Relaxed surfaces of Al2TaGa4Mn (P-4m2)

Miller indices refer to the conventional cell with roughly a = 3.8 Å, c = 16.9 Å. A slab's termination, or an adsorbate's site, needn't be the most stable one. Unless it was free, the lattice is the bulk crystal's, which may come from another functional.

A (001) slab (8 Al, 16 Ga, 4 Mn and 4 Ta atoms), relaxed in RPBE with the first 16 atoms held:
32
Lattice="5.4572 0 0 0 5.4813 0 0 0 29.8727" pbc="T T F"
Ga 0 0 6.045
Ga 2.729 0 6.046
Ga 0 2.741 6.046
Ga 2.729 2.741 6.045
Ga 4.093 1.37 8.173
Ga 1.364 4.111 8.173
Mn 1.364 1.37 8.363
Mn 4.093 4.111 8.363
Al 0 0 10.352
Ga 2.729 0 10.374
Ga 0 2.741 10.374
Al 2.729 2.741 10.352
Ta 4.093 1.37 12.543
Ta 1.364 4.111 12.543
Ga 1.364 1.37 12.585
Ga 4.093 4.111 12.585
Al 0 0 14.741
Al 2.729 0 14.742
Al 0 2.741 14.742
Al 2.729 2.741 14.741
Ta 1.364 1.37 16.911
Ga 4.093 1.37 16.916
Ga 1.364 4.111 16.916
Ta 4.093 4.111 16.911
Al 0 0 19.141
Ga 2.729 0 19.141
Ga 0 2.741 19.141
Al 2.729 2.741 19.141
Mn 4.093 1.37 21.067
Mn 1.364 4.111 21.067
Ga 1.364 1.37 21.442
Ga 4.093 4.111 21.442

A (001) slab with H added as an adsorbate (16 Al, 32 Ga, 1 H, 8 Mn and 8 Ta atoms, net moment 1.7 μB), relaxed in RPBE with the first 32 atoms held:
65
Lattice="5.4572 5.4813 0 -5.4572 5.4813 0 0 0 29.8727" pbc="T T F"
Ga 0 0 6.045
Ga -2.729 2.741 6.045
Ga 0 2.741 6.046
Ga 2.729 2.741 6.045
Ga -2.729 5.481 6.046
Ga 0 5.481 6.045
Ga 2.729 5.481 6.046
Ga 0 8.222 6.046
Ga -1.364 1.37 8.173
Ga -4.093 4.111 8.173
Ga 1.364 4.111 8.173
Ga -1.364 6.852 8.173
Mn 1.364 1.37 8.363
Mn -1.364 4.111 8.363
Mn 4.093 4.111 8.363
Mn 1.364 6.852 8.363
Al 0 0 10.352
Al -2.729 2.741 10.352
Ga 0 2.741 10.374
Al 2.729 2.741 10.352
Ga -2.729 5.481 10.374
Al 0 5.481 10.352
Ga 2.729 5.481 10.374
Ga 0 8.222 10.374
Ta -1.364 1.37 12.543
Ta -4.093 4.111 12.543
Ta 1.364 4.111 12.543
Ta -1.364 6.852 12.543
Ga 1.364 1.37 12.585
Ga -1.364 4.111 12.585
Ga 4.093 4.111 12.585
Ga 1.364 6.852 12.585
Al -2.73 2.742 14.743
Al 0 2.741 14.744
Al -5.456 5.48 14.744
Al -2.728 5.482 14.744
Al -0.001 5.483 14.742
Al 2.728 5.481 14.743
Al -2.727 8.221 14.742
Al 0 8.221 14.744
Ga -1.364 1.37 16.91
Ga -4.093 4.111 16.928
Ta -1.365 4.118 16.909
Ga 1.364 4.111 16.916
Ta -4.086 6.851 16.911
Ga -1.364 6.852 16.935
Ta 1.357 6.852 16.91
Ta -1.364 9.585 16.909
Al -0.014 0.015 19.134
Al -2.714 2.725 19.134
Ga -0.008 2.733 19.128
Al 2.723 2.747 19.149
Al 0.006 5.475 19.149
Ga 2.737 5.489 19.127
Ga -2.733 5.475 19.161
Ga 0.005 8.228 19.16
Mn -1.363 1.37 20.979
Mn 1.366 4.112 21.046
Mn -4.093 4.11 21.055
Mn -1.365 6.853 21.097
Ga 1.232 1.376 21.467
Ga -1.359 3.971 21.47
Ga 4.091 4.246 21.467
Ga 1.495 6.849 21.465
H -1.358 1.382 22.57

A (001) slab (16 Al, 32 Ga, 8 Mn and 8 Ta atoms), relaxed in RPBE with the first 32 atoms held:
64
Lattice="5.4572 5.4813 0 -5.4572 5.4813 0 0 0 29.8727" pbc="T T F"
Ga 0 0 6.045
Ga -2.729 2.741 6.045
Ga 0 2.741 6.046
Ga 2.729 2.741 6.045
Ga -2.729 5.481 6.046
Ga 0 5.481 6.045
Ga 2.729 5.481 6.046
Ga 0 8.222 6.046
Ga -1.364 1.37 8.173
Ga -4.093 4.111 8.173
Ga 1.364 4.111 8.173
Ga -1.364 6.852 8.173
Mn 1.364 1.37 8.363
Mn -1.364 4.111 8.363
Mn 4.093 4.111 8.363
Mn 1.364 6.852 8.363
Al 0 0 10.352
Al -2.729 2.741 10.352
Ga 0 2.741 10.374
Al 2.729 2.741 10.352
Ga -2.729 5.481 10.374
Al 0 5.481 10.352
Ga 2.729 5.481 10.374
Ga 0 8.222 10.374
Ta -1.364 1.37 12.543
Ta -4.093 4.111 12.543
Ta 1.364 4.111 12.543
Ta -1.364 6.852 12.543
Ga 1.364 1.37 12.585
Ga -1.364 4.111 12.585
Ga 4.093 4.111 12.585
Ga 1.364 6.852 12.585
Al 0 0 14.74
Al -2.729 2.741 14.74
Al 0 2.74 14.74
Al 2.729 2.74 14.74
Al -2.729 5.481 14.741
Al 0 5.482 14.74
Al 2.729 5.481 14.74
Al 0 8.222 14.741
Ga -1.364 1.37 16.912
Ga -4.093 4.11 16.917
Ta -1.365 4.111 16.91
Ga 1.364 4.11 16.912
Ta 4.092 4.111 16.91
Ta -4.092 6.851 16.912
Ga -1.363 6.852 16.916
Ta 1.365 6.851 16.911
Al -0.001 0.001 19.14
Ga -0.002 2.74 19.138
Al 2.728 2.741 19.138
Ga -2.728 5.48 19.138
Al 0.002 5.48 19.137
Ga 2.731 5.482 19.139
Ga 0 8.223 19.137
Al 2.73 8.22 19.14
Mn -1.363 1.371 21.065
Mn -4.092 4.11 21.064
Mn 1.365 4.111 21.063
Mn -1.363 6.851 21.064
Ga 1.364 1.37 21.439
Ga -1.363 4.109 21.439
Ga 4.093 4.113 21.438
Ga 1.366 6.851 21.439
